Relaxed crystal structures

CdFeI4 (I-4), relaxed in r2SCAN+rVV10:
{"group": "I-4", "cell": {"a": 6.197, "c": 12.1}, "sites": [["Cd", "2a", 0, 0, 0], ["Fe", "2c", 0, 0.5, 0.25], ["I", "8g", 0.2319, 0.2361, 0.371]]}

LiInI4 (I-4), relaxed in r2SCAN+rVV10:
{"group": "I-4", "cell": {"a": 6.284, "c": 12.097}, "sites": [["In", "2a", 0, 0, 0], ["Li", "2c", 0, 0.5, 0.25], ["I", "8g", 0.2562, 0.2352, 0.3718]]}

NaInI4 (P2/c), relaxed in r2SCAN+rVV10:
{"group": "P2/c", "cell": {"a": 7.105, "b": 8.484, "c": 7.524, "beta": 93.68}, "sites": [["In", "2e", 0, 0.1421, 0.25], ["Na", "2f", 0.5, 0.6444, 0.25], ["I", "4g", 0.2326, 0.8926, 0.437], ["I", "4g", 0.2421, 0.3775, 0.4085]]}

NaRhI4 (P2/c), relaxed in r2SCAN+rVV10:
{"group": "P2/c", "cell": {"a": 6.904, "b": 8.209, "c": 7.028, "beta": 93.28}, "sites": [["Rh", "2e", 0, 0.1182, 0.25], ["Na", "2f", 0.5, 0.6314, 0.25], ["I", "4g", 0.2153, 0.8958, 0.4458], ["I", "4g", 0.2251, 0.3568, 0.4049]]}

KRhI4 (P2/c), relaxed in r2SCAN+rVV10:
{"group": "P2/c", "cell": {"a": 7.285, "b": 8.943, "c": 6.939, "beta": 87.49}, "sites": [["Rh", "2e", 0, 0.1107, 0.25], ["K", "2f", 0.5, 0.6295, 0.25], ["I", "4g", 0.2042, 0.9052, 0.4226], ["I", "4g", 0.2155, 0.3298, 0.3798]]}

MgCdI4 (Cm), relaxed in r2SCAN+rVV10:
{"group": "Cm", "cell": {"a": 20.209, "b": 4.218, "c": 19.603, "beta": 112.87}, "sites": [["Mg", "2a", 0.6, 0, 0.2], ["Cd", "2a", 0.2013, 0, 0.4003], ["Cd", "2a", 0.8079, 0, 0.5998], ["Cd", "2a", 0.411, 0, 0.8018], ["Mg", "2a", 0.1626, 0, 0.9848], ["Mg", "2a", 0.8507, 0, 0.0223], ["I", "2a", 0.6136, 0, 0.0541], ["I", "2a", 0.2085, 0, 0.2501], ["I", "2a", 0.8155, 0, 0.4505], ["I", "2a", 0.421, 0, 0.6522], ["I", "2a", 0.0219, 0, 0.8521], ["I", "2a", 0.3973, 0, 0.9514], ["I", "2a", 0.7985, 0, 0.7493], ["I", "2a", 0.1934, 0, 0.5492], ["I", "2a", 0.5884, 0, 0.3453], ["I", "2a", 0.993, 0, 0.1511], ["I", "2a", 0.7059, 0, 0.9073], ["I", "2a", 0.3071, 0, 0.0999]]}

CaCdI4 (Cm), relaxed in r2SCAN+rVV10:
{"group": "Cm", "cell": {"a": 21.28, "b": 4.371, "c": 19.746, "beta": 111.89}, "sites": [["Ca", "2a", 0.602, 0, 0.204], ["Cd", "2a", 0.2086, 0, 0.4051], ["Cd", "2a", 0.8159, 0, 0.5979], ["Cd", "2a", 0.4182, 0, 0.7927], ["Ca", "2a", 0.1611, 0, 0.9717], ["Ca", "2a", 0.8561, 0, 0.018], ["I", "2a", 0.6122, 0, 0.0505], ["I", "2a", 0.2143, 0, 0.2558], ["I", "2a", 0.8155, 0, 0.4485], ["I", "2a", 0.4218, 0, 0.6436], ["I", "2a", 0.0219, 0, 0.8374], ["I", "2a", 0.4085, 0, 0.9425], ["I", "2a", 0.8138, 0, 0.7479], ["I", "2a", 0.2097, 0, 0.5558], ["I", "2a", 0.6032, 0, 0.3629], ["I", "2a", 0.9908, 0, 0.1589], ["I", "2a", 0.7115, 0, 0.8923], ["I", "2a", 0.3045, 0, 0.0967]]}

MgPdI4 (Cm), relaxed in r2SCAN+rVV10:
{"group": "Cm", "cell": {"a": 20.632, "b": 3.954, "c": 16.852, "beta": 104.47}, "sites": [["Mg", "2a", 0.6, 0, 0.2], ["Pd", "2a", 0.1699, 0, 0.4368], ["Pd", "2a", 0.86, 0, 0.5689], ["Pd", "2a", 0.5358, 0, 0.7442], ["Mg", "2a", 0.2475, 0, 1.0103], ["Mg", "2a", 0.9116, 0, -0.0197], ["I", "2a", 0.511, 0, 0.0313], ["I", "2a", 0.186, 0, 0.1555], ["I", "2a", 0.7227, 0, 0.3697], ["I", "2a", 0.4189, 0, 0.5106], ["I", "2a", -0.0311, 0, 0.7901], ["I", "2a", 0.3298, 0, 0.8813], ["I", "2a", 0.8008, 0.5, 0.6266], ["I", "2a", 0.0987, 0, 0.6915], ["I", "2a", 0.6165, 0, 0.5023], ["I", "2a", 1.0325, 0, 0.2637], ["I", "2a", 0.6651, 0, 0.9245], ["I", "2a", 0.3423, 0.5, 0.1037]]}

CdMnI4 (Cm), relaxed in r2SCAN+rVV10:
{"group": "Cm", "cell": {"a": 20.023, "b": 4.193, "c": 19.547, "beta": 112.82}, "sites": [["Mn", "2a", 0.6, 0, 0.2], ["Cd", "2a", 0.2007, 0, 0.4004], ["Cd", "2a", 0.8076, 0, 0.6005], ["Cd", "2a", 0.4111, 0, 0.8032], ["Mn", "2a", 0.1631, 0, 0.9867], ["Mn", "2a", 0.8517, 0, 0.0244], ["I", "2a", 0.6145, 0, 0.0559], ["I", "2a", 0.2083, 0, 0.2501], ["I", "2a", 0.8161, 0, 0.451], ["I", "2a", 0.422, 0, 0.6534], ["I", "2a", 0.0234, 0, 0.8545], ["I", "2a", 0.3972, 0, 0.9531], ["I", "2a", 0.7972, 0, 0.7502], ["I", "2a", 0.1918, 0, 0.5492], ["I", "2a", 0.5866, 0, 0.3439], ["I", "2a", 0.9932, 0, 0.1508], ["I", "2a", 0.7069, 0, 0.9101], ["I", "2a", 0.3076, 0, 0.1013]]}

AgSbI4 (P2/m), relaxed in r2SCAN+rVV10:
{"group": "P2/m", "cell": {"a": 7.448, "b": 12.796, "c": 7.407, "beta": 110.34}, "sites": [["Sb", "1e", 0.5, 0.5, 0], ["Sb", "2j", 0.5, 0.1667, 0], ["Ag", "2i", 0, 0.3349, 0], ["Ag", "1g", 0.5, 0, 0.5], ["I", "4o", 0.252, 0.1666, 0.2448], ["I", "2n", 0.2511, 0.5, 0.2451], ["I", "2m", 0.7601, 0, 0.2562], ["I", "4o", 0.7505, 0.3333, 0.2646]]}

CdVI4 (Cm), relaxed in r2SCAN+rVV10:
{"group": "Cm", "cell": {"a": 19.647, "b": 4.185, "c": 19.422, "beta": 112.82}, "sites": [["V", "2a", 0.6, 0, 0.199], ["Cd", "2a", 0.2011, 0, 0.4011], ["Cd", "2a", 0.8071, 0, 0.6023], ["Cd", "2a", 0.4093, 0, 0.8076], ["V", "2a", 0.1613, 0, 0.9889], ["V", "2a", 0.8531, 0, 0.0289], ["I", "2a", 0.6134, 0, 0.0574], ["I", "2a", 0.2071, 0, 0.2496], ["I", "2a", 0.8191, 0, 0.4536], ["I", "2a", 0.4235, 0, 0.658], ["I", "2a", 0.0248, 0, 0.8589], ["I", "2a", 0.3966, 0, 0.9574], ["I", "2a", 0.7936, 0, 0.7518], ["I", "2a", 0.1887, 0, 0.5491], ["I", "2a", 0.585, 0, 0.3403], ["I", "2a", 0.9932, 0, 0.1531], ["I", "2a", 0.7084, 0, 0.9173], ["I", "2a", 0.3064, 0, 0.1013]]}

CdVI4 (Cm), relaxed in PBEsol:
{"group": "Cm", "cell": {"a": 19.431, "b": 4.142, "c": 19.307, "beta": 113.16}, "sites": [["V", "2a", 0.6, 0, 0.199], ["Cd", "2a", 0.2029, 0, 0.4033], ["Cd", "2a", 0.8074, 0, 0.6059], ["Cd", "2a", 0.4094, 0, 0.813], ["V", "2a", 0.1613, 0, 0.9939], ["V", "2a", 0.8541, 0, 0.0334], ["I", "2a", 0.6125, 0, 0.0595], ["I", "2a", 0.2047, 0, 0.249], ["I", "2a", 0.8211, 0, 0.4577], ["I", "2a", 0.424, 0, 0.6635], ["I", "2a", 0.0267, 0, 0.8652], ["I", "2a", 0.3963, 0, 0.9634], ["I", "2a", 0.7932, 0, 0.7554], ["I", "2a", 0.1887, 0, 0.5504], ["I", "2a", 0.5863, 0, 0.3382], ["I", "2a", 0.9937, 0, 0.1554], ["I", "2a", 0.7089, 0, 0.9252], ["I", "2a", 0.3068, 0, 0.103]]}
